Relaxed point defects in AlZnPS (Pca21)

Each is one defect in a periodic cell, named by the atoms that it adds and removes. Nearby atoms may have rearranged, and its site needn't be the most stable one. Unless it was free, the lattice is the bulk crystal's, which may come from another functional.

One S vacancy (Al16P16S15Zn16, charge +2), relaxed in r2SCAN:
63
Lattice="-6.6464 -7.6479 6.3059 6.6464 -7.6479 6.3059 -6.6464 7.6479 6.3059" pbc="T T T"
S 0.539 -2.876 2.403
Al -0.516 -0.96 3.112
S -3.802 -2.893 5.532
P -0.577 -0.951 5.462
P -3.901 0.958 5.472
S -0.52 -4.762 5.569
Al -6.111 -6.707 6.25
Al -2.779 -0.943 6.247
Al -6.102 0.972 6.247
Al 0.545 -6.675 6.289
Zn -2.757 -4.877 6.315
Zn 3.845 -4.842 6.336
Zn 0.541 -2.785 6.344
Zn -6.111 4.854 6.338
Zn -2.814 2.798 6.378
P -2.766 -8.604 8.634
P 3.921 -8.586 8.638
P -6.042 -6.681 8.607
P 0.576 -6.685 8.626
P -2.747 -0.932 8.605
P -6.036 1.003 8.604
S 0.527 -10.512 8.708
S -2.774 -4.793 8.699
S 3.821 -4.749 8.722
S 0.521 -2.865 8.717
S -2.814 2.886 8.735
Zn 2.811 -10.45 9.433
Al -0.562 -8.574 9.396
Al 2.763 -6.705 9.427
Al -0.526 -0.928 9.418
Zn -3.878 -10.441 9.509
Al -3.854 -6.699 9.456
Zn -0.515 -4.847 9.496
Al -3.849 0.959 9.464
Zn -7.186 2.846 9.505
Al -7.424 -0.517 9.566
Zn -7.446 -5.255 9.668
Zn -3.356 -2.819 9.684
P -0.607 -8.561 11.766
P -3.906 -6.68 11.792
P -7.231 -0.952 11.805
P -0.583 -0.959 11.767
P -10.554 0.953 11.777
P -3.908 0.952 11.795
S -0.552 -12.433 11.86
S -3.861 -10.529 11.885
S -7.199 -4.773 11.901
S -0.534 -4.764 11.866
S -10.505 -2.879 11.901
S -3.827 -2.88 11.919
Zn 0.581 -10.461 12.05
Al -2.811 -8.601 12.558
Al -6.104 -6.711 12.59
Zn -6.087 -2.808 12.621
Al -9.459 -0.95 12.6
Al -2.765 -0.923 12.606
Zn -2.756 -4.877 12.677
P -2.794 -8.632 14.918
P -6.075 -6.672 14.929
S -2.782 -4.789 15.032
Al -3.891 -6.69 15.734
Zn -7.223 -4.849 15.764
Zn -3.912 -10.445 15.865

One S vacancy (Al16P16S15Zn16, charge -2), relaxed in r2SCAN:
63
Lattice="-6.6464 -7.6479 6.3059 6.6464 -7.6479 6.3059 -6.6464 7.6479 6.3059" pbc="T T T"
S 0.502 -2.853 2.411
Al -0.527 -0.871 3.145
S -0.52 -4.787 5.534
P -0.615 -0.944 5.501
P -3.913 0.943 5.463
S -3.976 -2.878 5.654
Al 0.529 -6.768 6.183
Al -6.124 0.961 6.241
Al -6.108 -6.635 6.296
Zn -2.788 -4.815 6.317
Zn 0.536 -2.791 6.326
Al -2.845 -0.998 6.304
Zn -2.755 2.778 6.301
Zn -6.099 4.887 6.324
Zn 3.846 -4.85 6.394
Zn -6.506 -2.604 6.965
P -2.726 -8.65 8.55
P 0.615 -6.737 8.552
P -6.06 -6.605 8.638
P -6.088 0.916 8.591
S 0.529 -10.531 8.74
P 3.918 -8.586 8.675
S -2.687 -4.838 8.686
S 3.866 -4.759 8.72
S 0.494 -2.867 8.712
P -2.864 -1.109 8.671
S -2.809 2.828 8.712
Al -7.139 -1.204 9.092
Zn -3.872 -10.474 9.449
Al -0.54 -8.597 9.407
Al -3.83 -6.722 9.356
Al 2.813 -6.649 9.405
Al -0.629 -0.966 9.427
Al -3.885 0.88 9.402
Zn -0.488 -4.904 9.451
Zn -7.206 2.76 9.462
Zn 2.763 -10.409 9.59
Zn -6.116 -4.365 9.584
Zn -4.134 -3.006 9.565
P -7.202 -1.036 11.589
P -0.633 -8.553 11.73
P -3.952 -6.66 11.731
S -3.869 -10.514 11.834
S -10.506 -2.892 11.834
P -0.577 -0.905 11.789
P -10.548 0.961 11.772
P -3.895 0.962 11.759
S -7.158 -4.737 11.871
S -0.525 -4.745 11.855
S -0.528 -12.328 11.956
S -3.782 -2.844 12.009
Al -2.831 -8.55 12.535
Al -9.391 -0.973 12.488
Al -6.148 -6.661 12.584
Al -2.764 -0.918 12.633
Zn -2.785 -4.855 12.651
Zn -6.075 -2.787 12.661
P -2.807 -8.579 14.882
P -6.131 -6.692 14.95
S -2.831 -4.766 15.046
Zn -3.866 -10.476 15.718
Al -3.903 -6.705 15.731
Zn -7.205 -4.83 15.878

One S vacancy (Al16P16S15Zn16, charge -1, atomic moments summing to 0.5 μB), relaxed in r2SCAN:
63
Lattice="-6.6464 -7.6479 6.3059 6.6464 -7.6479 6.3059 -6.6464 7.6479 6.3059" pbc="T T T"
S 0.51 -2.844 2.419
Al -0.547 -0.868 3.136
S -0.541 -4.779 5.55
P -0.619 -0.946 5.491
P -3.904 0.964 5.461
S -3.972 -2.874 5.664
Al 0.53 -6.738 6.216
Al -6.108 -6.66 6.287
Zn -2.802 -4.836 6.333
Zn 0.534 -2.79 6.326
Al -2.838 -0.97 6.301
Al -6.112 0.968 6.251
Zn -2.735 2.8 6.288
Zn -6.108 4.879 6.336
Zn 3.858 -4.853 6.398
Zn -6.298 -2.677 6.794
P -2.718 -8.643 8.577
P 0.603 -6.707 8.586
P -6.054 -6.593 8.636
P -6.077 0.924 8.602
S 0.531 -10.529 8.748
P 3.898 -8.603 8.653
S -2.767 -4.809 8.71
S 3.923 -4.751 8.734
S 0.5 -2.886 8.713
P -2.857 -1.077 8.664
S -2.788 2.839 8.703
Al -7.131 -1.139 9.201
Al -0.526 -8.598 9.432
Al -3.839 -6.734 9.384
Al 2.823 -6.646 9.403
Zn -6.389 -4.329 9.423
Al -0.612 -0.979 9.424
Al -3.873 0.91 9.413
Zn -3.864 -10.473 9.462
Zn -0.536 -4.884 9.471
Zn -4.142 -2.956 9.499
Zn -7.209 2.774 9.474
Zn 2.759 -10.426 9.58
P -7.2 -1.012 11.646
S -3.865 -10.528 11.848
P -0.605 -8.581 11.78
P -3.932 -6.684 11.752
S -7.129 -4.726 11.826
S -10.512 -2.888 11.85
P -0.59 -0.923 11.784
P -10.549 0.948 11.772
P -3.897 0.966 11.77
S -0.521 -12.354 11.941
S -0.537 -4.752 11.868
S -3.837 -2.865 11.925
Al -9.399 -0.974 12.514
Al -2.818 -8.582 12.553
Al -6.138 -6.668 12.567
Zn -2.796 -4.853 12.645
Al -2.788 -0.939 12.603
Zn -6.091 -2.786 12.683
P -2.769 -8.618 14.898
P -6.112 -6.71 14.936
S -2.827 -4.772 15.04
Zn -3.868 -10.491 15.745
Al -3.881 -6.721 15.729
Zn -7.188 -4.846 15.858

One S vacancy (Al16P16S15Zn16, charge -3, atomic moments summing to 0.4 μB), loosely relaxed in r2SCAN:
63
Lattice="-6.6464 -7.6479 6.3059 6.6464 -7.6479 6.3059 -6.6464 7.6479 6.3059" pbc="T T T"
S 0.485 -2.848 2.43
Al -0.498 -0.777 3.119
P -0.579 -0.92 5.478
P -3.905 0.935 5.483
S -0.501 -4.783 5.55
S -3.872 -2.877 5.586
Al 0.511 -6.758 6.25
Al -6.124 -6.635 6.306
Zn -2.779 -4.813 6.333
Zn 0.542 -2.774 6.323
Al -2.797 -0.996 6.289
Al -6.108 0.883 6.286
Zn -2.726 2.786 6.289
Zn 3.811 -4.886 6.376
Zn -6.097 4.855 6.35
Zn -6.572 -2.809 6.824
P -2.776 -8.614 8.609
P 0.609 -6.761 8.609
P -6.088 -6.422 8.643
P -6.107 0.768 8.634
S 0.528 -10.537 8.747
P 3.94 -8.57 8.663
S -2.655 -4.819 8.707
S 3.805 -4.776 8.697
S 0.505 -2.878 8.715
P -2.778 -1.06 8.658
S -2.863 2.837 8.701
Zn -6.195 -3.827 9.045
Al -7.175 -1.378 9.294
Al -0.567 -8.622 9.426
Al 2.802 -6.665 9.426
Al -3.873 -6.647 9.378
Al -0.574 -0.952 9.432
Al -3.891 0.861 9.405
Zn -3.901 -10.458 9.472
Zn -0.476 -4.915 9.487
Zn -7.175 2.685 9.474
Zn 2.811 -10.416 9.558
Zn -4.066 -2.919 9.557
P -7.248 -0.989 11.722
S -0.62 -12.449 11.807
P -0.627 -8.614 11.756
P -3.927 -6.661 11.753
P -0.559 -0.934 11.8
P -3.929 0.923 11.764
P -10.562 0.974 11.787
S -3.864 -10.517 11.854
S -0.493 -4.8 11.895
S -7.169 -4.737 11.86
S -10.51 -2.878 11.855
S -3.78 -2.864 12.02
Al -2.819 -8.559 12.573
Al -6.136 -6.626 12.567
Zn -6.107 -2.807 12.648
Al -9.424 -0.95 12.554
Al -2.758 -0.935 12.625
Zn -2.761 -4.864 12.667
P -2.793 -8.584 14.919
P -6.093 -6.69 14.927
S -2.795 -4.787 15.054
Zn -3.863 -10.475 15.732
Al -3.892 -6.708 15.744
Zn -7.246 -4.865 15.784

One P vacancy (Al16P15S16Zn16, charge +3), relaxed in r2SCAN:
63
Lattice="-6.6464 -7.6479 6.3059 6.6464 -7.6479 6.3059 -6.6464 7.6479 6.3059" pbc="T T T"
S 0.565 -2.899 2.397
Al -0.806 -1.408 3.304
P -0.582 -0.972 5.53
P -3.905 0.961 5.481
S -0.531 -4.773 5.557
S -3.855 -2.863 5.554
Al 0.529 -6.704 6.267
Zn 3.842 -4.865 6.314
Zn -2.762 -4.798 6.305
Zn -6.087 -2.77 6.3
Al -2.822 -0.94 6.296
Al -6.114 0.953 6.259
Zn -6.074 4.822 6.304
Zn 0.554 -2.842 6.362
Zn -2.821 2.788 6.384
P -2.753 -8.641 8.593
P 3.879 -8.576 8.589
P 0.572 -6.7 8.618
P -2.757 -0.962 8.632
P -6.049 0.953 8.604
S 0.541 -10.531 8.716
S 3.832 -4.789 8.7
S -2.792 -4.746 8.701
S -6.086 -2.889 8.698
S 0.545 -2.901 8.712
S -2.807 2.888 8.731
Al -0.516 -8.615 9.417
Al -0.561 -1.015 9.395
Al -7.161 -0.925 9.418
Al -3.861 0.95 9.426
Zn 2.763 -10.452 9.488
Al 2.757 -6.7 9.462
Zn -0.5 -4.844 9.5
Zn -7.183 2.742 9.499
Zn -3.843 -10.455 9.563
Al -3.326 -6.693 9.618
Zn -3.858 -2.778 9.551
Zn -7.506 -4.319 9.727
P -0.59 -8.595 11.764
P -3.899 -6.676 11.829
P -7.228 -0.963 11.767
P -0.608 -1.019 11.763
P -10.498 0.983 11.773
P -3.92 0.961 11.771
S -0.558 -12.384 11.858
S -3.864 -10.53 11.896
S -7.188 -4.761 11.934
S -0.536 -4.767 11.865
S -10.495 -2.891 11.869
S -3.861 -2.885 11.888
Al -9.432 -0.966 12.535
Al -2.817 -0.94 12.536
Al -2.773 -8.625 12.594
Al -6.118 -6.691 12.587
Zn -2.753 -4.815 12.677
Zn -6.086 -2.759 12.672
P -2.719 -8.63 14.93
P -6.053 -6.707 14.99
S -2.776 -4.754 15.031
Al -3.787 -6.704 15.709
Zn -7.227 -4.808 15.749
Zn -3.891 -10.431 15.8
Al -6.131 -6.686 18.025

One P vacancy (Al16P15S16Zn16, charge -3), loosely relaxed in r2SCAN:
63
Lattice="-6.6464 -7.6479 6.3059 6.6464 -7.6479 6.3059 -6.6464 7.6479 6.3059" pbc="T T T"
P -0.54 -0.834 5.269
P -3.905 0.971 5.434
P -4.019 -6.725 5.549
S -0.558 -4.776 5.567
S -3.814 -2.86 5.561
Zn 0.488 -2.682 6.222
Al -2.692 -0.91 6.187
Al 0.533 -6.693 6.261
Zn 3.855 -4.835 6.337
Al -6.102 0.919 6.256
Zn -2.77 2.8 6.34
Zn -2.834 -4.897 6.369
Zn -6.093 -2.849 6.364
Zn -6.122 4.839 6.391
Al -6.26 -6.877 6.546
P -2.693 -8.653 8.642
P 4.152 -8.453 8.608
P 0.586 -6.714 8.62
S 0.438 -2.909 8.641
P -2.762 -0.994 8.561
P -6.076 0.905 8.615
S 3.756 -4.683 8.689
S -6.15 -2.96 8.746
S -2.772 2.826 8.732
S -6.094 4.747 8.694
S 0.654 -10.512 8.793
S -2.953 -4.918 8.755
Al -6.718 -7.537 9.066
Zn -3.911 -10.473 9.423
Al -0.513 -8.627 9.436
Al 2.836 -6.671 9.363
Al -7.189 -1.014 9.434
Al -0.571 -0.979 9.376
Al -3.862 0.907 9.402
Zn 2.99 -10.306 9.47
Al -4.183 -6.962 9.484
Zn -7.174 -5.18 9.504
Zn -0.656 -4.917 9.452
Zn -3.879 -2.851 9.463
Zn -7.131 2.823 9.454
P -0.61 -1.045 11.679
P -0.577 -8.645 11.798
P -3.885 -6.687 11.835
S -0.525 -4.806 11.847
P -7.24 -0.956 11.792
P -3.907 0.949 11.756
S -0.531 -12.472 11.908
S -3.862 -10.508 11.851
S -10.513 -2.876 11.862
S -3.854 -2.873 11.893
S -7.172 -4.699 11.993
Al -2.797 -8.591 12.601
Al -6.116 -6.677 12.585
Al -9.457 -0.946 12.607
Al -2.753 -0.943 12.592
Zn -2.76 -4.863 12.676
Zn -6.095 -2.769 12.726
P -6.072 -6.708 14.944
P -2.764 -8.604 14.965
S -2.786 -4.776 15.065
Zn -3.972 -10.43 15.777
Al -3.889 -6.701 15.802
Zn -7.15 -4.859 15.853

One P vacancy (Al16P15S16Zn16, charge +1), relaxed in r2SCAN:
63
Lattice="-6.6464 -7.6479 6.3059 6.6464 -7.6479 6.3059 -6.6464 7.6479 6.3059" pbc="T T T"
S 0.558 -2.865 2.383
Al -0.39 -0.849 3.012
P -0.552 -0.924 5.393
S -3.832 -2.872 5.546
P -3.909 0.95 5.472
S -0.534 -4.757 5.562
Al -2.76 -0.946 6.241
Al 0.529 -6.694 6.256
Zn 3.882 -4.876 6.303
Zn -2.777 -4.846 6.332
Zn -6.082 -2.801 6.303
Zn 0.552 -2.775 6.306
Al -6.118 0.933 6.261
Zn -6.096 4.798 6.312
Al -6.07 -6.789 6.384
Zn -2.809 2.784 6.37
P -2.773 -8.639 8.601
P 3.992 -8.546 8.608
P 0.577 -6.695 8.611
P -2.716 -0.978 8.605
P -6.053 0.98 8.613
S -2.9 -4.84 8.701
S 3.84 -4.778 8.703
S -6.096 -2.866 8.71
S 0.493 -2.89 8.7
S -2.755 2.855 8.743
S 0.555 -10.499 8.753
Al -4.005 -6.791 9.342
Al -0.557 -8.581 9.428
Al 2.779 -6.712 9.434
Al -7.19 -0.91 9.412
Al -0.52 -0.94 9.439
Al -3.845 0.925 9.412
Zn -3.856 -10.49 9.488
Zn 2.858 -10.414 9.472
Zn -0.597 -4.883 9.472
Zn -3.83 -2.808 9.505
Zn -7.193 2.816 9.488
Zn -7.421 -4.45 9.677
P -3.949 -6.702 11.712
P -0.595 -8.621 11.777
S -0.551 -4.797 11.85
S -10.495 -2.902 11.845
P -7.223 -0.965 11.763
P -0.571 -0.981 11.812
P -10.549 0.935 11.825
P -3.913 0.946 11.761
S -3.839 -10.55 11.868
S -7.177 -4.761 11.922
S -3.849 -2.879 11.879
S -0.477 -12.487 11.985
Al -2.807 -8.6 12.551
Al -6.104 -6.717 12.594
Zn -2.798 -4.874 12.619
Al -9.421 -0.985 12.562
Al -2.788 -0.943 12.571
Zn -6.081 -2.765 12.683
P -2.752 -8.602 14.914
P -6.059 -6.684 14.941
S -2.794 -4.781 15.012
Zn -3.915 -10.425 15.776
Al -3.869 -6.7 15.753
Zn -7.15 -4.848 15.847

One P vacancy (Al16P15S16Zn16, charge -1), relaxed in r2SCAN:
63
Lattice="-6.6464 -7.6479 6.3059 6.6464 -7.6479 6.3059 -6.6464 7.6479 6.3059" pbc="T T T"
S 0.559 -2.916 2.442
P -2.479 -0.849 2.368
Al -0.115 -0.778 3.192
P -0.566 -0.934 5.524
P -3.915 0.96 5.467
P -3.998 -6.669 5.57
S -0.557 -4.775 5.608
S -3.828 -2.86 5.568
Al 0.525 -6.711 6.28
Zn 3.816 -4.819 6.298
Zn -6.086 -2.714 6.306
Al -2.772 -0.933 6.285
Al -6.119 0.984 6.277
Zn -2.697 2.778 6.278
Al -6.257 -6.455 6.363
Zn -2.813 -4.863 6.42
Zn 0.515 -2.783 6.397
Zn -6.093 4.892 6.372
Zn -6.974 -5.229 8.449
P -2.752 -8.659 8.635
P 0.607 -6.683 8.634
P -6.073 0.925 8.636
S 0.627 -10.437 8.699
S 3.901 -4.77 8.677
S -6.118 -2.924 8.68
P -2.732 -1.01 8.65
S -2.79 2.819 8.676
S -3.001 -4.966 8.787
S 0.483 -2.905 8.782
Al -0.54 -8.574 9.42
Al 2.85 -6.689 9.414
Al -7.205 -1 9.421
Al -3.857 0.901 9.424
Zn -3.838 -10.528 9.472
Zn 2.938 -10.343 9.486
Al -4.253 -7.032 9.507
Zn -0.671 -4.92 9.496
Zn -3.863 -2.877 9.491
Al -0.532 -0.928 9.49
Zn -7.196 2.773 9.521
S -0.616 -12.243 11.698
P -0.612 -8.547 11.776
P -3.941 -6.689 11.827
S -7.138 -4.793 11.822
P -7.265 -0.954 11.776
P -3.916 0.947 11.778
S -3.895 -10.498 11.879
S -0.546 -4.73 11.888
S -10.502 -2.891 11.872
S -3.836 -2.841 11.906
P -0.547 -0.864 11.857
Al -2.815 -8.577 12.602
Al -6.131 -6.664 12.641
Zn -6.136 -2.83 12.609
Al -9.477 -0.947 12.594
Al -2.749 -0.918 12.633
Zn -2.8 -4.844 12.65
P -2.775 -8.593 14.961
P -6.068 -6.679 14.98
S -2.798 -4.772 15.056
Zn -7.165 -4.765 15.681
Zn -3.861 -10.473 15.8
Al -3.89 -6.684 15.813

One P vacancy (Al16P15S16Zn16, charge -2, atomic moments summing to 0.4 μB), loosely relaxed in r2SCAN:
63
Lattice="-6.6464 -7.6479 6.3059 6.6464 -7.6479 6.3059 -6.6464 7.6479 6.3059" pbc="T T T"
S 0.525 -2.933 2.435
Al -0.184 -0.788 3.15
P -3.988 -6.665 5.529
P -0.589 -0.946 5.508
P -3.92 0.963 5.463
S -0.557 -4.774 5.602
S -3.857 -2.864 5.57
Al 0.524 -6.707 6.278
Al -6.254 -6.514 6.335
Zn -6.12 -2.741 6.335
Al -2.788 -0.938 6.278
Al -6.124 0.974 6.271
Zn -2.707 2.778 6.291
Zn -2.822 -4.862 6.43
Zn 3.849 -4.832 6.351
Zn 0.519 -2.777 6.381
Zn -6.099 4.888 6.369
P -2.867 -8.546 8.649
P 0.606 -6.676 8.63
Zn -6.445 -5.508 8.606
P -2.735 -0.97 8.638
P -6.074 0.928 8.632
S 0.549 -10.419 8.706
P 4.099 -8.545 8.663
S 3.986 -4.817 8.699
S -6.123 -2.924 8.69
S -2.811 2.855 8.687
S -2.876 -4.85 8.782
S 0.541 -2.89 8.762
Al -0.618 -8.529 9.41
Al 2.856 -6.684 9.401
Al -7.187 -1.008 9.42
Al -3.861 0.93 9.43
Zn -3.869 -10.476 9.466
Zn 2.868 -10.361 9.489
Al -4.397 -6.844 9.528
Zn -0.618 -4.865 9.473
Zn -3.878 -2.836 9.459
Al -0.529 -0.94 9.458
Zn -7.202 2.77 9.522
S -0.613 -12.274 11.712
P -0.619 -8.56 11.77
P -3.938 -6.694 11.849
P -7.274 -0.95 11.783
P -0.567 -0.901 11.808
P -3.911 0.954 11.786
S -3.886 -10.51 11.879
S -7.15 -4.793 11.858
S -0.538 -4.736 11.886
S -10.5 -2.887 11.879
S -3.857 -2.848 11.892
Al -2.816 -8.585 12.605
Al -6.138 -6.678 12.635
Zn -2.802 -4.841 12.646
Zn -6.151 -2.831 12.615
Al -9.494 -0.927 12.601
Al -2.76 -0.936 12.62
P -2.759 -8.608 14.961
P -6.079 -6.673 14.976
S -2.808 -4.775 15.053
Zn -7.19 -4.768 15.704
Zn -3.785 -10.535 15.79
Al -3.889 -6.698 15.789

One Zn vacancy (Al16P16S16Zn15, charge -2), relaxed in r2SCAN:
63
Lattice="-6.6464 -7.6479 6.3059 6.6464 -7.6479 6.3059 -6.6464 7.6479 6.3059" pbc="T T T"
S 0.525 -2.873 2.418
Al -0.539 -0.928 3.115
P -0.58 -0.938 5.468
P -3.912 0.952 5.474
S -0.519 -4.768 5.567
S -3.847 -2.869 5.559
Al -6.152 -6.652 6.246
Al -2.808 -0.998 6.242
Al -6.149 0.866 6.239
Al 0.529 -6.702 6.276
Zn 3.944 -4.877 6.297
Zn -2.817 -4.788 6.298
Zn 0.562 -2.778 6.316
Zn -2.786 2.784 6.338
Zn -6.112 4.842 6.337
P -2.737 -8.598 8.626
P 3.903 -8.601 8.616
P -6.072 -6.678 8.618
P 0.578 -6.694 8.626
P -2.738 -0.959 8.612
P -6.068 0.946 8.613
S 0.527 -10.519 8.721
S -2.801 -4.761 8.716
S 3.849 -4.775 8.714
S -6.125 -2.871 8.731
S 0.528 -2.874 8.713
S -2.796 2.875 8.718
Al -3.866 -6.692 9.416
Al 2.784 -6.694 9.429
Al -7.159 -0.996 9.413
Al -0.542 -0.943 9.421
Al -3.868 0.94 9.413
Zn -3.859 -10.437 9.5
Al -0.542 -8.588 9.508
Zn -0.558 -4.858 9.491
Zn -7.155 -4.784 9.479
Zn -3.947 -2.775 9.466
Zn -7.188 2.776 9.49
Zn 2.782 -10.427 9.561
P -0.536 -8.694 11.806
P -3.908 -6.693 11.773
P -0.579 -0.966 11.775
P -7.24 -0.948 11.778
P -10.565 0.964 11.779
P -3.918 0.953 11.773
S -0.518 -12.411 11.873
S -3.839 -10.526 11.873
S -7.18 -4.766 11.889
S -0.526 -4.779 11.875
S -10.501 -2.869 11.873
S -3.852 -2.873 11.878
Al -2.707 -8.584 12.544
Al -6.106 -6.691 12.578
Zn -2.782 -4.854 12.639
Al -9.437 -0.93 12.582
Al -2.786 -0.947 12.57
Zn -6.108 -2.778 12.67
P -2.734 -8.594 14.921
P -6.062 -6.688 14.928
S -2.796 -4.768 15.023
Al -3.856 -6.704 15.733
Zn -3.852 -10.437 15.78
Zn -7.179 -4.86 15.871

One Zn vacancy (Al16P16S16Zn15, charge -1, atomic moments summing to 0.5 μB), relaxed in r2SCAN:
63
Lattice="-6.6464 -7.6479 6.3059 6.6464 -7.6479 6.3059 -6.6464 7.6479 6.3059" pbc="T T T"
S 0.532 -2.875 2.416
Al -0.532 -0.93 3.112
P -0.566 -0.948 5.466
P -3.876 0.952 5.471
S -0.542 -4.774 5.568
S -3.882 -2.842 5.565
Al -6.152 -6.631 6.248
Al -2.786 -1 6.249
Al 0.53 -6.696 6.268
Zn 3.943 -4.893 6.31
Zn -2.839 -4.777 6.306
Zn 0.528 -2.803 6.337
Al -6.061 0.959 6.3
Zn -2.756 2.79 6.345
Zn -6.102 4.855 6.339
P -2.745 -8.61 8.621
P 3.908 -8.613 8.615
P -6.065 -6.677 8.617
P 0.589 -6.684 8.624
P -2.729 -0.963 8.613
P -6.064 0.944 8.642
S 0.544 -10.553 8.719
S -2.806 -4.759 8.719
S 3.858 -4.781 8.715
S -6.134 -2.855 8.695
S 0.531 -2.884 8.725
S -2.791 2.867 8.72
Al -0.515 -8.626 9.347
Al -3.86 -6.692 9.408
Al 2.802 -6.702 9.422
Al -7.156 -1.002 9.436
Al -0.537 -0.948 9.427
Al -3.852 0.932 9.423
Zn -3.861 -10.455 9.495
Zn -0.569 -4.854 9.485
Zn -7.147 -4.782 9.466
Zn -3.952 -2.769 9.456
Zn -7.189 2.79 9.496
Zn 2.808 -10.438 9.566
P -0.672 -8.475 11.7
P -3.88 -6.71 11.773
P -7.241 -0.953 11.795
P -0.576 -0.954 11.78
P -3.914 0.947 11.778
P -10.569 0.971 11.782
S -0.524 -12.37 11.879
S -3.868 -10.559 11.877
S -7.157 -4.772 11.875
S -0.52 -4.782 11.877
S -10.495 -2.881 11.88
S -3.849 -2.886 11.868
Al -2.831 -8.648 12.618
Al -6.1 -6.701 12.58
Zn -2.781 -4.852 12.649
Al -2.785 -0.958 12.568
Al -9.448 -0.932 12.572
Zn -6.097 -2.792 12.653
P -6.06 -6.692 14.928
P -2.737 -8.609 14.955
S -2.789 -4.775 15.023
Al -3.862 -6.699 15.741
Zn -3.857 -10.463 15.798
Zn -7.195 -4.886 15.883

One Al vacancy (Al15P16S16Zn16, charge -3), relaxed in r2SCAN:
63
Lattice="-6.6464 -7.6479 6.3059 6.6464 -7.6479 6.3059 -6.6464 7.6479 6.3059" pbc="T T T"
S 0.52 -2.869 2.413
Al -0.483 -0.85 3.091
P -0.592 -0.955 5.464
P -3.906 0.954 5.452
S -0.514 -4.771 5.566
S -3.852 -2.881 5.569
Al 0.551 -6.708 6.252
Zn -2.822 -4.977 6.291
Zn 3.964 -4.852 6.279
Zn -6.169 -2.842 6.292
Zn 0.537 -2.783 6.343
Al -2.79 -0.96 6.264
Al -6.108 0.955 6.262
Zn -2.793 2.806 6.336
Zn -6.154 4.946 6.297
P -6.045 -6.708 8.469
P -2.736 -8.589 8.607
P 3.923 -8.615 8.608
P 0.585 -6.692 8.613
P -2.74 -0.962 8.616
P -6.064 0.953 8.619
S 0.531 -10.524 8.717
S -2.8 -4.786 8.722
S 3.855 -4.779 8.709
S -6.127 -2.882 8.719
S 0.525 -2.882 8.72
S -2.803 2.87 8.716
Al -0.546 -8.597 9.413
Al -3.963 -6.713 9.411
Al 2.803 -6.71 9.391
Al -7.182 -0.965 9.42
Al -3.857 0.939 9.429
Zn -3.874 -10.424 9.464
Zn 2.795 -10.436 9.497
Zn -7.124 -4.975 9.47
Zn -0.565 -4.855 9.487
Zn -3.871 -2.809 9.478
Al -0.547 -0.948 9.518
Zn -7.183 2.811 9.488
P -0.582 -8.58 11.768
P -3.909 -6.696 11.782
P -7.225 -0.965 11.773
P -0.539 -0.855 11.8
P -10.688 0.924 11.81
P -3.895 0.948 11.777
S -0.534 -12.383 11.877
S -3.869 -10.514 11.861
S -7.186 -4.777 11.889
S -0.524 -4.773 11.875
S -10.492 -2.875 11.868
S -3.871 -2.89 11.871
Al -2.69 -0.968 12.529
Al -9.466 -0.861 12.53
Al -2.789 -8.596 12.57
Al -6.112 -6.708 12.597
Zn -2.787 -4.857 12.643
Zn -6.108 -2.803 12.647
P -2.739 -8.606 14.921
P -6.061 -6.701 14.932
S -2.79 -4.783 15.025
Zn -3.854 -10.458 15.796
Al -3.86 -6.718 15.832
Zn -7.176 -4.88 15.909

One Al vacancy (Al15P16S16Zn16, charge -2, atomic moments summing to 0.5 μB), relaxed in r2SCAN:
63
Lattice="-6.6464 -7.6479 6.3059 6.6464 -7.6479 6.3059 -6.6464 7.6479 6.3059" pbc="T T T"
S 0.52 -2.878 2.423
Al -0.469 -0.853 3.099
P -0.591 -0.958 5.466
P -3.907 0.947 5.461
S -0.587 -4.794 5.578
S -3.869 -2.881 5.563
Al 0.538 -6.702 6.263
Zn -2.915 -4.944 6.327
Zn 3.957 -4.825 6.291
Zn -6.183 -2.842 6.297
Zn 0.517 -2.804 6.333
Al -2.79 -0.964 6.266
Al -6.111 0.955 6.269
Zn -2.755 2.776 6.334
Zn -6.104 4.89 6.329
P -6.044 -6.709 8.455
P -2.743 -8.604 8.628
P 3.938 -8.604 8.622
P 0.586 -6.687 8.621
P -2.733 -0.959 8.624
P -6.066 0.958 8.625
S 0.536 -10.514 8.71
S -2.821 -4.788 8.723
S 3.858 -4.775 8.714
S -6.125 -2.877 8.721
S 0.525 -2.888 8.713
S -2.793 2.868 8.708
Al -0.543 -8.594 9.419
Al -3.971 -6.722 9.417
Al 2.806 -6.701 9.402
Al -7.185 -0.96 9.418
Al -0.519 -0.939 9.448
Al -3.856 0.947 9.428
Zn -3.872 -10.449 9.48
Zn 2.792 -10.432 9.488
Zn -7.122 -4.969 9.46
Zn -0.576 -4.856 9.483
Zn -3.875 -2.797 9.482
Zn -7.199 2.803 9.497
P -0.591 -8.579 11.772
P -3.911 -6.679 11.781
P -7.237 -0.958 11.775
P -0.455 -0.895 11.762
P -10.663 0.85 11.768
P -3.899 0.98 11.779
S -0.533 -12.4 11.88
S -3.883 -10.512 11.868
S -7.157 -4.76 11.872
S -0.529 -4.765 11.875
S -10.484 -2.919 11.868
S -3.799 -2.82 11.879
Al -2.8 -8.588 12.564
Al -6.116 -6.7 12.576
Zn -2.792 -4.839 12.645
Zn -6.073 -2.784 12.641
Al -9.464 -0.959 12.574
Al -2.66 -0.876 12.565
P -2.744 -8.614 14.918
P -6.086 -6.67 14.913
S -2.808 -4.79 15.037
Zn -3.856 -10.465 15.792
Al -3.896 -6.732 15.754
Zn -7.184 -4.845 15.911
